Relaxed point defects in BeZnSi2P4 (I-4)

Each is one defect in a periodic cell, named by the atoms that it adds and removes. Nearby atoms may have rearranged, and its site needn't be the most stable one. Unless it was free, the lattice is the bulk crystal's, which may come from another functional.

B in place of one Si atom (BBe6P24Si11Zn6, charge +1), relaxed in r2SCAN:
48
Lattice="2.6212 -7.8637 -5.1781 2.6212 7.8637 -5.1781 7.8637 -2.6212 5.1781" pbc="T T T"
Si 7.771 -0.109 -7.804
Zn 5.179 2.628 -7.808
Zn 5.317 -2.661 -7.749
P 4.469 -0.776 -6.579
P 6.032 0.788 -6.588
P 6.651 -3.979 -6.381
P 9.048 -1.314 -6.431
P 3.852 3.916 -6.428
Si 5.245 -5.274 -5.185
Be 7.832 -2.58 -5.124
Be 2.688 2.583 -5.112
B 5.242 0.008 -4.899
P 6.454 -1.263 -3.979
P 11.741 -1.309 -4.049
P 4.054 1.267 -3.958
P 3.928 6.547 -4.038
P 6.481 -6.64 -3.884
P 3.991 -3.897 -3.903
P 9.235 -3.838 -3.885
P 9.152 1.373 -3.932
P 6.49 3.869 -3.93
Zn 7.856 -5.229 -2.62
Si 5.252 -2.546 -2.597
Si 10.559 -2.517 -2.594
Zn 2.655 0.012 -2.594
Zn 7.83 -0.024 -2.566
Si 5.25 2.56 -2.563
Si 10.465 2.609 -2.565
P 9.21 -6.573 -1.28
P 6.521 -3.867 -1.278
P 4.004 -1.314 -1.225
P 9.287 -1.293 -1.216
P 1.248 1.303 -1.246
P 6.498 1.312 -1.177
P 9.214 3.919 -1.248
Si 7.79 -7.836 -0.071
Si 2.627 -2.645 -0.064
Si 7.904 -2.604 -0.015
Si 7.875 2.628 0.035
Be 5.234 -0.009 0.052
Be 5.457 -4.924 0.237
Be 10.244 -5.57 0.28
P 6.592 -1.26 1.249
P 9.157 -4 1.267
P 9.184 1.254 1.286
Zn 5.228 -2.61 2.584
Si 7.885 -0.012 2.598
Be 7.845 -2.625 5.145

B in place of one Si atom (BBe12P48Si23Zn12, charge -1), relaxed in r2SCAN:
96
Lattice="-7.8637 -7.8637 -5.1781 7.8637 -7.8637 -5.1781 5.2425 -5.2425 10.3562" pbc="T T T"
Zn -0.007 -13.116 -7.749
P 1.38 -14.438 -6.404
P -1.386 -11.785 -6.409
P 3.841 -11.796 -6.388
Si 5.23 -10.488 -5.172
Be -2.623 -7.87 -5.175
Be 2.618 -7.874 -5.178
Be 7.857 -7.866 -5.177
Si -0.015 -15.674 -5.114
Be -2.574 -13.121 -5.122
Be 2.568 -13.098 -5.117
Si 0.005 -10.549 -5.117
P 3.942 -14.358 -3.93
P 6.539 -11.854 -3.924
P -6.542 -9.109 -3.933
P -1.299 -9.114 -3.933
P 3.928 -9.126 -3.92
P -3.951 -6.621 -3.933
P 1.3 -6.617 -3.933
P 6.528 -6.628 -3.93
P -1.177 -14.23 -3.806
P 1.174 -11.987 -3.807
Zn 2.561 -15.682 -2.561
B 0.001 -13.11 -2.588
Si 5.234 -13.109 -2.585
Zn -2.565 -10.536 -2.554
Zn 2.569 -10.545 -2.616
Zn 7.855 -10.465 -2.561
Si -5.242 -7.872 -2.579
Si 0.002 -7.871 -2.59
Si 5.228 -7.87 -2.571
Zn -2.633 -5.242 -2.57
Zn 2.636 -5.23 -2.591
P 1.122 -14.281 -1.369
P -1.12 -11.936 -1.369
P 3.977 -17.047 -1.258
P 6.484 -14.415 -1.244
P 3.993 -11.809 -1.241
P -3.983 -9.18 -1.247
P 1.245 -9.168 -1.245
P 6.486 -9.131 -1.201
P -1.245 -6.573 -1.236
P 4.011 -6.552 -1.218
P 1.241 -3.918 -1.24
Be 0.014 -15.68 -0.059
Si -2.561 -13.102 -0.065
Si 2.563 -13.118 -0.063
Be -0.012 -10.538 -0.054
Be 5.228 -15.734 -0.003
Si 7.859 -13.118 0.002
Be 5.238 -10.488 0.008
Si -2.627 -7.871 0.001
Si 2.619 -7.867 -0.013
Be -0.002 -5.241 0.007
Si 2.622 -2.63 0.005
P 1.315 -16.953 1.214
P 6.556 -16.978 1.247
P 3.882 -14.482 1.211
P -3.885 -11.739 1.203
P 1.329 -11.724 1.233
P -1.317 -9.264 1.212
P 3.928 -9.221 1.245
P 9.158 -9.242 1.244
P 1.329 -6.49 1.242
P 9.154 -14.494 1.252
P 6.56 -11.746 1.252
P 3.924 -3.997 1.251
Si 2.618 -15.734 2.583
Si 7.852 -15.737 2.606
Zn 0 -13.101 2.58
Zn 5.223 -13.136 2.592
Zn 10.505 -13.1 2.567
Si -2.629 -10.481 2.571
Si 2.626 -10.481 2.582
Si 7.864 -10.49 2.59
Zn -0.008 -7.877 2.571
Zn 5.287 -7.813 2.556
Si 2.624 -5.246 2.593
P 1.37 -14.435 3.935
P -1.389 -11.779 3.933
P 3.861 -11.785 3.938
P 9.115 -11.793 3.933
P 1.371 -9.191 3.936
P 6.614 -9.187 3.93
P 3.868 -6.547 3.938
P 1.371 -3.951 3.944
P 6.598 -14.464 3.966
Si -0.008 -10.489 5.177
Si 5.245 -10.487 5.172
Si 10.482 -10.486 5.175
Be 2.62 -7.866 5.179
Be 2.623 -2.622 5.18
P 3.942 -9.114 6.426
P 6.545 -6.624 6.408
Si 5.245 -7.86 7.76
P 3.99 -6.573 9.115

One interstitial H atom (Be6HP24Si12Zn6, charge +1), loosely relaxed in r2SCAN:
49
Lattice="2.6212 -7.8637 -5.1781 2.6212 7.8637 -5.1781 7.8637 -2.6212 5.1781" pbc="T T T"
Zn 5.247 -2.623 -7.765
Si 7.837 -0.014 -7.738
P 6.629 -3.945 -6.41
P 3.866 -1.312 -6.416
P 9.1 -1.305 -6.412
P 6.606 1.297 -6.411
P 3.846 3.918 -6.432
Be 2.64 -7.838 -5.166
Si 5.246 -5.264 -5.199
Be 2.634 -2.639 -5.173
Be 7.869 -2.622 -5.169
Si 5.234 -0.005 -5.185
Si 10.474 -0.004 -5.175
Be 7.861 2.614 -5.184
Si 5.197 5.236 -5.209
P 6.541 3.908 -3.988
P 6.524 -6.64 -3.909
P 3.96 -3.893 -3.948
P 9.193 -3.866 -3.934
P 6.522 -1.39 -3.944
P 11.773 -1.377 -3.94
P 3.944 1.373 -3.946
P 9.173 1.375 -3.934
P 3.939 6.616 -3.941
Si 5.219 2.706 -2.671
Zn 2.622 -5.252 -2.601
Zn 7.883 -5.26 -2.594
Si 5.252 -2.653 -2.594
Si 10.495 -2.626 -2.578
Zn 7.89 -0.08 -2.621
Zn 2.607 0.008 -2.614
Zn 7.849 5.24 -2.58
P 6.652 1.505 -1.394
P 3.956 -1.362 -1.283
P 1.25 1.32 -1.255
P 9.29 3.967 -1.259
P 9.238 -6.572 -1.231
P 6.491 -3.945 -1.249
P 9.245 -1.339 -1.229
H 5.678 1.134 -0.458
Si 7.875 -2.659 -0.017
Be 10.477 -0.003 0.004
Si 7.956 2.715 0.029
Be 5.014 -0.331 0.241
P 9.169 -4.019 1.231
P 9.161 1.245 1.24
P 6.605 -1.287 1.252
Si 7.869 -5.251 2.587
Si 7.862 0.012 2.6

One interstitial H atom (Be6HP24Si12Zn6, charge -1), loosely relaxed in r2SCAN:
49
Lattice="2.6212 -7.8637 -5.1781 2.6212 7.8637 -5.1781 7.8637 -2.6212 5.1781" pbc="T T T"
Zn 5.274 -2.617 -7.756
P 6.637 -3.952 -6.414
P 3.855 -1.301 -6.429
P 9.124 -1.283 -6.436
P 6.624 1.3 -6.427
P 3.875 3.949 -6.442
Si 5.224 -5.251 -5.205
Be 7.874 -2.599 -5.192
Si 5.247 -0.01 -5.194
Be 2.685 2.594 -5.196
Be 7.852 2.626 -5.16
P 6.537 -6.593 -3.954
P 3.95 -3.866 -3.952
P 6.538 -1.386 -3.957
P 3.962 1.358 -3.954
P 9.153 -3.793 -3.915
P 11.784 -1.371 -3.945
P 9.193 1.382 -3.938
P 6.534 3.883 -3.935
P 3.947 6.625 -3.944
Si 5.257 -7.853 -2.604
Zn 2.627 -5.239 -2.609
Zn 7.844 -5.195 -2.585
Si 5.231 -2.613 -2.591
Si 10.478 -2.598 -2.587
Zn 2.584 0.029 -2.595
Zn 7.867 -0.006 -2.62
Si 5.248 2.618 -2.6
Zn 7.913 5.212 -2.556
Si 10.442 2.653 -2.545
P 3.965 -1.316 -1.263
P 1.187 1.341 -1.257
P 6.45 1.268 -1.303
P 9.232 -6.534 -1.24
P 6.453 -3.901 -1.223
P 9.241 -1.309 -1.237
P 9.155 3.827 -1.153
Si 7.874 -7.845 -0.003
Be 10.467 -5.231 0.016
Si 2.612 -2.621 -0.011
Si 7.853 -2.611 0.001
Be 5.222 -0.01 -0.027
Be 10.448 5.212 -0.026
Si 7.676 2.38 0.242
P 9.134 -3.991 1.247
P 6.556 -1.245 1.221
P 9.309 1.191 1.238
H 6.827 1.487 1.249
Si 7.849 0.076 2.518

One interstitial S atom (Be6P24SSi12Zn6, charge -2), relaxed in r2SCAN:
49
Lattice="2.6212 -7.8637 -5.1781 2.6212 7.8637 -5.1781 7.8637 -2.6212 5.1781" pbc="T T T"
Zn 5.192 -2.54 -7.767
Si 7.727 -0.071 -7.557
P 6.639 -3.732 -6.47
P 3.824 -1.272 -6.384
P 3.775 3.959 -6.437
P 9.109 -1.328 -6.332
P 6.519 1.305 -6.307
Si 5.523 -5.323 -5.238
Si 5.133 5.259 -5.205
Be 2.732 -7.696 -5.122
Be 2.652 -2.648 -5.13
Be 7.854 -2.597 -5.11
Si 5.139 0.041 -5.095
Be 7.827 2.644 -5.136
P 4.001 -3.943 -3.975
P 9.2 1.362 -3.966
P 6.48 3.959 -4.002
P 9.155 -3.906 -3.908
P 6.443 -1.389 -3.904
P 11.764 -1.362 -3.9
P 3.909 1.462 -3.908
P 3.903 6.67 -3.92
P 6.387 -6.725 -3.639
Zn 2.611 -5.201 -2.577
Si 5.178 -2.676 -2.571
Si 10.443 -2.631 -2.572
Zn 7.867 -0.14 -2.622
Zn 2.607 0.028 -2.611
Si 10.387 2.672 -2.558
Zn 7.862 -5.296 -2.534
Si 5.32 2.684 -2.525
P 7.397 1.953 -1.921
P 3.889 -1.394 -1.261
P 9.308 -6.573 -1.235
P 6.466 -3.937 -1.222
P 9.223 -1.338 -1.214
P 1.323 1.389 -1.224
P 9.394 4.147 -1.174
S 4.909 1.515 -0.726
Si 7.914 -7.846 -0.019
Si 7.85 -2.645 0.015
Be 10.461 0.025 -0.003
Si 8.011 2.781 -0.025
Be 4.954 -0.236 0.228
P 9.146 -4.019 1.244
P 6.6 -1.232 1.249
P 9.181 1.296 1.224
Zn 5.23 -2.606 2.59
Si 7.923 0.034 2.588

One interstitial S atom (Be6P24SSi12Zn6), loosely relaxed in r2SCAN:
49
Lattice="2.6212 -7.8637 -5.1781 2.6212 7.8637 -5.1781 7.8637 -2.6212 5.1781" pbc="T T T"
Zn 5.23 -2.664 -7.746
Si 7.725 -0.037 -7.621
P 6.654 -3.952 -6.394
P 3.869 -1.3 -6.411
P 9.084 -1.296 -6.363
P 3.829 3.956 -6.414
P 6.544 1.311 -6.326
Be 2.635 -2.628 -5.176
Be 2.688 -7.759 -5.13
Si 5.252 -5.245 -5.143
Be 7.868 -2.625 -5.133
Si 5.189 0.007 -5.129
P 9.229 1.419 -3.975
P 6.526 3.994 -4.022
P 3.948 -3.857 -3.925
P 9.219 -3.845 -3.913
P 6.503 -1.386 -3.924
P 11.787 -1.33 -3.92
P 3.931 1.409 -3.908
P 3.892 6.624 -3.901
P 6.351 -6.669 -3.755
Zn 7.99 -0.115 -2.71
Si 5.27 2.757 -2.71
Zn 2.62 -5.212 -2.563
Zn 7.859 -5.244 -2.586
Si 5.228 -2.619 -2.552
Si 10.507 -2.598 -2.573
Zn 2.601 0.056 -2.576
Zn 7.839 5.217 -2.509
P 6.951 1.675 -1.697
P 9.253 -6.559 -1.259
P 3.931 -1.317 -1.256
P 6.483 -3.92 -1.231
P 9.25 -1.329 -1.214
P 1.255 1.378 -1.227
P 9.378 4.057 -1.203
S 5.719 1.398 -0.068
Si 7.885 -7.838 -0.016
Be 5.227 -5.209 0.01
Si 7.874 -2.652 0.013
Si 2.552 -2.563 -0.036
Be 10.477 0.013 0.013
Si 8.006 2.758 -0.029
Be 4.982 -0.359 0.329
P 9.207 -3.996 1.234
P 9.147 1.246 1.204
P 6.604 -1.376 1.318
Si 7.885 -5.192 2.6
Si 7.857 0.008 2.568

One interstitial N atom (Be6NP24Si12Zn6, charge -3), loosely relaxed in r2SCAN:
49
Lattice="2.6212 -7.8637 -5.1781 2.6212 7.8637 -5.1781 7.8637 -2.6212 5.1781" pbc="T T T"
Zn 5.336 -2.589 -7.725
P 3.864 3.937 -6.463
P 6.65 -3.959 -6.394
P 3.841 -1.305 -6.423
P 9.113 -1.273 -6.442
P 6.593 1.28 -6.42
Si 5.179 -5.267 -5.23
Be 7.875 -2.592 -5.182
Si 5.215 -0.018 -5.176
Be 2.671 2.598 -5.214
Be 7.842 2.622 -5.184
Be 2.609 -2.628 -5.122
P 3.958 -3.864 -3.954
P 6.508 -1.402 -3.955
P 3.901 1.346 -3.974
P 6.487 3.885 -3.993
P 3.945 6.641 -3.96
P 6.46 -6.559 -3.935
P 9.182 -3.765 -3.935
P 11.773 -1.375 -3.935
P 9.173 1.378 -3.932
Si 5.197 2.636 -2.677
Si 5.237 -7.842 -2.617
Zn 7.93 -5.26 -2.625
Zn 2.628 -5.234 -2.626
Si 5.2 -2.616 -2.561
Si 10.456 -2.588 -2.581
Zn 7.838 -0.018 -2.622
Zn 2.552 0.038 -2.539
Si 10.435 2.656 -2.547
Zn 7.857 5.12 -2.532
P 6.457 1.376 -1.424
P 6.463 -3.948 -1.266
P 1.134 1.417 -1.308
P 3.984 -1.29 -1.244
P 9.202 -1.324 -1.22
P 9.243 -6.547 -1.143
P 9.17 3.829 -1.135
Si 2.611 -2.588 -0.073
Si 7.87 -7.838 0.014
Si 7.838 -2.691 0.007
Si 7.716 2.335 0.243
Be 5.672 0.358 0.338
N 6.784 1.195 1.195
P 9.157 -4.015 1.261
P 6.562 -1.458 1.272
P 9.442 1.234 1.259
Si 7.724 0.211 2.325
Be 7.85 -2.612 5.124

One interstitial N atom (Be6NP24Si12Zn6, charge -1), loosely relaxed in r2SCAN:
49
Lattice="2.6212 -7.8637 -5.1781 2.6212 7.8637 -5.1781 7.8637 -2.6212 5.1781" pbc="T T T"
Zn 5.242 2.62 -7.754
Zn 5.334 -2.633 -7.701
Si 7.836 -0.008 -7.724
P 6.67 -3.941 -6.35
P 3.916 -1.32 -6.402
P 9.128 -1.307 -6.418
P 6.603 1.291 -6.385
P 3.828 3.924 -6.427
Be 2.701 -7.817 -5.177
Si 5.24 -5.207 -5.156
Be 2.628 -2.611 -5.182
Be 2.628 2.613 -5.181
Si 5.207 5.187 -5.167
Be 7.899 -2.61 -5.133
Si 5.233 0.012 -5.134
Be 7.82 2.642 -5.138
P 3.917 1.383 -3.951
P 9.253 1.384 -4.011
P 6.47 -6.614 -3.881
P 3.931 -3.852 -3.924
P 9.244 -3.879 -3.919
P 6.542 -1.363 -3.891
P 11.804 -1.379 -3.946
P 6.42 3.806 -3.888
P 3.948 6.615 -3.934
Zn 8.073 -0.101 -2.679
Zn 7.868 -5.251 -2.598
Si 5.223 -2.614 -2.562
Si 10.541 -2.647 -2.565
Zn 2.609 -0.004 -2.629
Si 5.194 2.421 -2.388
P 7.069 1.579 -1.504
P 9.281 -6.567 -1.272
P 3.89 -1.392 -1.257
P 1.276 1.357 -1.258
P 9.343 4.015 -1.266
P 6.469 -3.932 -1.242
P 9.297 -1.376 -1.225
N 5.44 1.164 -1.185
Be 5.03 0.048 -0.109
Si 7.913 -7.863 -0.044
Si 7.837 -2.614 -0.021
Si 8.075 2.718 0.072
P 9.142 -3.987 1.207
P 6.547 -1.182 1.156
P 9.274 1.255 1.295
Zn 5.224 -2.64 2.511
Si 7.889 0.01 2.547
Si 7.885 -5.235 2.58

One interstitial N atom (Be6NP24Si12Zn6, charge +1), loosely relaxed in r2SCAN:
49
Lattice="2.6212 -7.8637 -5.1781 2.6212 7.8637 -5.1781 7.8637 -2.6212 5.1781" pbc="T T T"
Zn 5.335 -2.61 -7.679
Si 7.771 0.033 -7.682
Zn 5.221 2.65 -7.739
P 3.913 -1.293 -6.379
P 9.106 -1.257 -6.42
P 3.788 3.91 -6.387
P 6.679 -3.966 -6.32
P 6.566 1.338 -6.345
Be 2.642 -7.816 -5.175
Be 2.623 -2.572 -5.167
Si 5.172 -5.163 -5.133
Be 7.908 -2.593 -5.123
Si 5.241 0.016 -5.107
Be 2.627 2.607 -5.106
Be 7.859 2.64 -5.143
Si 5.139 5.152 -5.108
P 9.231 1.409 -3.968
P 3.896 -3.8 -3.899
P 9.234 -3.842 -3.905
P 6.546 -1.361 -3.882
P 11.808 -1.348 -3.949
P 6.532 3.841 -3.86
P 3.927 6.637 -3.913
P 6.363 -6.515 -3.822
P 3.964 1.363 -3.835
Zn 8.015 -0.042 -2.659
Zn 7.872 -5.22 -2.595
Si 10.566 -2.616 -2.576
Zn 2.564 0.019 -2.568
Si 5.231 -2.602 -2.548
Si 5.286 2.538 -2.438
P 9.274 4.065 -1.334
P 9.252 -6.516 -1.243
P 6.477 -3.907 -1.226
P 3.809 -1.446 -1.233
P 9.329 -1.336 -1.234
P 6.836 1.269 -1.157
P 1.25 1.383 -1.226
Si 7.927 -2.637 -0.069
Si 7.892 -7.837 -0.016
N 6.21 0.187 0.012
Si 8.013 2.772 0.039
Be 4.644 -0.079 0.091
P 6.757 -1.033 1.068
P 9.161 -3.977 1.243
P 9.261 1.33 1.271
Zn 5.228 -2.431 2.441
Si 7.871 -5.216 2.6
Si 7.946 0.122 2.622

One interstitial N atom (Be6NP24Si12Zn6, charge -2, atomic moments summing to 0.6 μB), loosely relaxed in r2SCAN:
49
Lattice="2.6212 -7.8637 -5.1781 2.6212 7.8637 -5.1781 7.8637 -2.6212 5.1781" pbc="T T T"
Zn 5.313 -2.601 -7.76
P 3.87 3.943 -6.464
P 6.633 -3.961 -6.411
P 3.853 -1.322 -6.428
P 9.107 -1.29 -6.436
P 6.598 1.283 -6.429
Si 5.179 -5.25 -5.223
Be 7.863 -2.619 -5.192
Si 5.23 -0.022 -5.188
Be 2.694 2.58 -5.231
Be 7.842 2.616 -5.178
Be 2.616 -2.619 -5.125
P 6.515 -1.412 -3.964
P 3.922 1.339 -3.971
P 6.496 3.885 -3.986
P 3.944 6.636 -3.971
P 6.449 -6.538 -3.907
P 3.95 -3.859 -3.944
P 9.174 -3.817 -3.934
P 11.767 -1.384 -3.944
P 9.178 1.377 -3.938
Si 5.206 2.636 -2.668
Si 5.23 -7.859 -2.609
Zn 2.621 -5.24 -2.627
Zn 7.867 -5.222 -2.565
Si 5.199 -2.6 -2.559
Si 10.473 -2.618 -2.586
Zn 7.855 -0.036 -2.642
Si 10.44 2.652 -2.555
Zn 2.564 0.045 -2.53
Zn 7.855 5.145 -2.542
P 6.47 1.346 -1.427
P 1.143 1.418 -1.29
P 6.452 -3.918 -1.235
P 4.002 -1.271 -1.223
P 9.224 -1.33 -1.244
P 9.174 3.84 -1.153
P 9.227 -6.532 -1.149
Si 2.621 -2.588 -0.07
Si 7.859 -7.85 0.009
Si 7.869 -2.671 0.002
Si 7.722 2.355 0.202
Be 5.598 0.392 0.34
N 6.756 1.199 1.22
P 9.411 1.197 1.224
P 9.163 -4.009 1.265
P 6.599 -1.413 1.276
Si 7.742 0.205 2.385
Be 7.848 -2.612 5.124

One interstitial N atom (Be6NP24Si12Zn6, atomic moments summing to 0.5 μB), loosely relaxed in r2SCAN:
49
Lattice="2.6212 -7.8637 -5.1781 2.6212 7.8637 -5.1781 7.8637 -2.6212 5.1781" pbc="T T T"
Zn 5.303 -2.595 -7.706
Si 7.873 0.003 -7.732
Zn 5.245 2.605 -7.737
P 3.892 -1.312 -6.402
P 9.141 -1.302 -6.416
P 6.618 1.284 -6.381
P 3.853 3.912 -6.398
P 6.603 -3.909 -6.345
Be 2.724 -7.823 -5.165
Be 7.898 -2.605 -5.151
Si 5.193 -5.186 -5.145
Si 5.225 0.008 -5.148
Be 7.849 2.594 -5.123
Si 5.232 5.145 -5.101
P 3.83 1.348 -3.985
P 9.29 1.369 -4
P 6.48 -6.578 -3.917
P 9.227 -3.87 -3.925
P 3.892 -3.843 -3.911
P 6.512 -1.382 -3.909
P 11.82 -1.39 -3.942
P 3.98 6.607 -3.913
P 6.477 3.718 -3.788
Zn 8.097 -0.169 -2.769
Zn 7.858 -5.239 -2.592
Si 5.209 -2.629 -2.558
Si 10.538 -2.644 -2.576
Zn 2.58 -0.043 -2.586
Si 5 2.469 -2.464
P 7.204 1.413 -1.372
P 9.277 -6.555 -1.283
N 5.547 1.278 -1.335
P 1.266 1.364 -1.257
P 9.366 4.027 -1.252
P 6.457 -3.932 -1.228
P 3.914 -1.404 -1.212
P 9.281 -1.383 -1.247
Be 5.052 0.165 -0.205
Si 7.941 -7.872 -0.047
Be 10.474 -5.224 -0.003
Si 7.824 -2.606 -0.019
Be 10.453 -0.008 -0.028
Si 8.102 2.764 0.111
P 6.525 -1.145 1.122
P 9.13 -3.987 1.212
P 9.275 1.257 1.297
Zn 5.256 -2.615 2.535
Si 7.876 0.013 2.541
Si 7.905 -5.238 2.601

One interstitial Co atom (Be6CoP24Si12Zn6, charge +3), relaxed in r2SCAN:
49
Lattice="2.6212 -7.8637 -5.1781 2.6212 7.8637 -5.1781 7.8637 -2.6212 5.1781" pbc="T T T"
Zn 5.247 -2.598 -7.776
Zn 5.247 2.588 -7.78
Si 7.887 -0.049 -7.723
P 6.624 -3.933 -6.44
P 9.105 -1.36 -6.396
P 3.907 -1.291 -6.424
P 6.652 1.309 -6.436
P 3.862 3.917 -6.438
Be 2.652 -7.851 -5.172
Si 5.303 -5.225 -5.193
Be 7.83 -2.646 -5.168
Si 5.281 0.015 -5.191
Si 10.456 -0.028 -5.197
Be 2.636 2.595 -5.209
Be 7.865 2.609 -5.168
Si 5.225 5.196 -5.184
P 3.941 -3.908 -3.968
P 9.225 -3.923 -3.987
P 11.778 -1.391 -3.973
P 9.192 1.376 -3.96
P 3.969 6.62 -3.962
P 6.608 -6.673 -3.937
P 6.543 -1.38 -3.937
P 3.97 1.367 -3.946
P 6.553 3.848 -3.933
Si 5.229 -2.627 -2.633
Si 10.516 -2.642 -2.591
Zn 2.66 -0.019 -2.639
Zn 7.897 -0.029 -2.615
Si 5.231 2.622 -2.583
Zn 7.791 -5.112 -2.493
P 9.263 -6.618 -1.312
P 3.981 -1.38 -1.258
P 9.27 -1.323 -1.277
P 9.327 3.969 -1.311
P 6.443 -3.869 -1.199
P 1.355 1.266 -1.202
P 6.533 1.318 -1.208
Be 10.504 -5.206 -0.054
Be 5.155 -0.089 -0.076
Si 7.957 2.686 -0.094
Si 7.898 -2.579 -0.046
P 9.17 -3.991 1.203
Co 6.402 1.216 1.236
P 9.161 1.246 1.197
P 6.629 -1.209 1.3
Si 7.901 -5.258 2.546
Zn 5.221 -2.611 2.568
Si 7.995 -0.054 2.659

One interstitial Co atom (Be6CoP24Si12Zn6, charge +1, atomic moments summing to 1.8 μB), loosely relaxed in r2SCAN:
49
Lattice="2.6212 -7.8637 -5.1781 2.6212 7.8637 -5.1781 7.8637 -2.6212 5.1781" pbc="T T T"
Zn 5.277 -2.498 -7.708
P 6.589 -3.914 -6.411
P 3.814 -1.254 -6.404
P 9.072 -1.261 -6.418
P 6.587 1.336 -6.427
P 3.832 3.959 -6.414
Si 5.225 -5.23 -5.174
Be 7.831 -2.578 -5.18
Be 13.07 -2.6 -5.167
Si 5.204 0.046 -5.195
Be 7.838 2.637 -5.186
P 6.519 3.907 -3.976
P 3.933 6.659 -3.951
P 6.523 -6.599 -3.932
P 3.934 -3.852 -3.943
P 9.132 -3.824 -3.936
P 6.485 -1.344 -3.944
P 11.753 -1.337 -3.945
P 3.897 1.402 -3.947
P 9.162 1.397 -3.936
Si 5.178 2.705 -2.66
Si 5.215 -7.827 -2.586
Zn 2.593 -5.208 -2.599
Zn 7.848 -5.226 -2.598
Si 5.218 -2.605 -2.586
Si 10.469 -2.6 -2.629
Zn 2.604 0.014 -2.587
Zn 7.813 0.032 -2.632
Si 10.459 2.631 -2.578
Zn 7.792 5.25 -2.564
P 6.462 -3.921 -1.255
P 9.219 -6.533 -1.237
P 3.983 -1.302 -1.244
P 9.223 -1.346 -1.207
P 1.234 1.313 -1.216
P 6.36 1.429 -1.246
P 9.216 3.944 -1.248
Si 7.836 -7.836 -0.009
Be 10.471 -5.234 0.012
Si 7.854 -2.683 0.008
Si 2.588 -2.587 -0.018
Be 5.198 0.041 -0.013
Be 10.461 0.023 0.004
Co 7.864 0.221 -0.049
Si 7.803 2.693 -0.012
P 6.578 -1.26 1.25
P 9.154 -4.012 1.264
P 9.177 1.334 1.334
Si 7.866 0.014 2.655

One interstitial Co atom (Be6CoP24Si12Zn6, charge +2, atomic moments summing to 1.3 μB), loosely relaxed in r2SCAN:
49
Lattice="2.6212 -7.8637 -5.1781 2.6212 7.8637 -5.1781 7.8637 -2.6212 5.1781" pbc="T T T"
Zn 5.242 -2.621 -7.785
Si 7.888 -0.034 -7.765
P 6.632 -3.942 -6.437
P 3.883 -1.31 -6.43
P 9.11 -1.332 -6.404
P 6.653 1.296 -6.428
P 3.865 3.931 -6.437
Si 5.289 -5.232 -5.191
Be 2.659 -2.615 -5.191
Be 7.852 -2.644 -5.18
Si 5.268 -0.006 -5.205
Si 10.484 -0.024 -5.187
Be 7.871 2.605 -5.168
Si 5.241 5.219 -5.198
P 9.209 -3.921 -3.973
P 6.552 -1.383 -3.951
P 11.791 -1.386 -3.952
P 3.958 1.36 -3.966
P 9.199 1.362 -3.955
P 6.583 -6.634 -3.932
P 3.961 -3.896 -3.945
P 6.551 3.863 -3.946
P 3.96 6.6 -3.949
Zn 2.639 -5.267 -2.598
Si 5.25 -2.624 -2.623
Si 10.511 -2.647 -2.609
Zn 2.648 -0.003 -2.623
Zn 7.89 -0.027 -2.62
Si 5.231 2.625 -2.621
Zn 7.812 -5.164 -2.465
P 3.996 -1.357 -1.264
P 9.268 -1.333 -1.275
P 6.515 1.324 -1.28
P 9.311 3.95 -1.285
P 9.275 -6.592 -1.236
P 6.456 -3.877 -1.196
P 1.318 1.282 -1.202
Be 5.172 -0.035 -0.085
Si 7.92 2.657 -0.088
Si 7.901 -2.595 -0.027
Be 0.03 0.003 0.01
Be 10.499 -0.024 -0.038
P 9.186 -3.986 1.217
Co 6.433 1.232 1.211
P 9.165 1.233 1.212
P 6.608 -1.234 1.278
Si 7.895 -5.248 2.542
Zn 5.229 -2.615 2.572
Si 7.944 -0.044 2.644
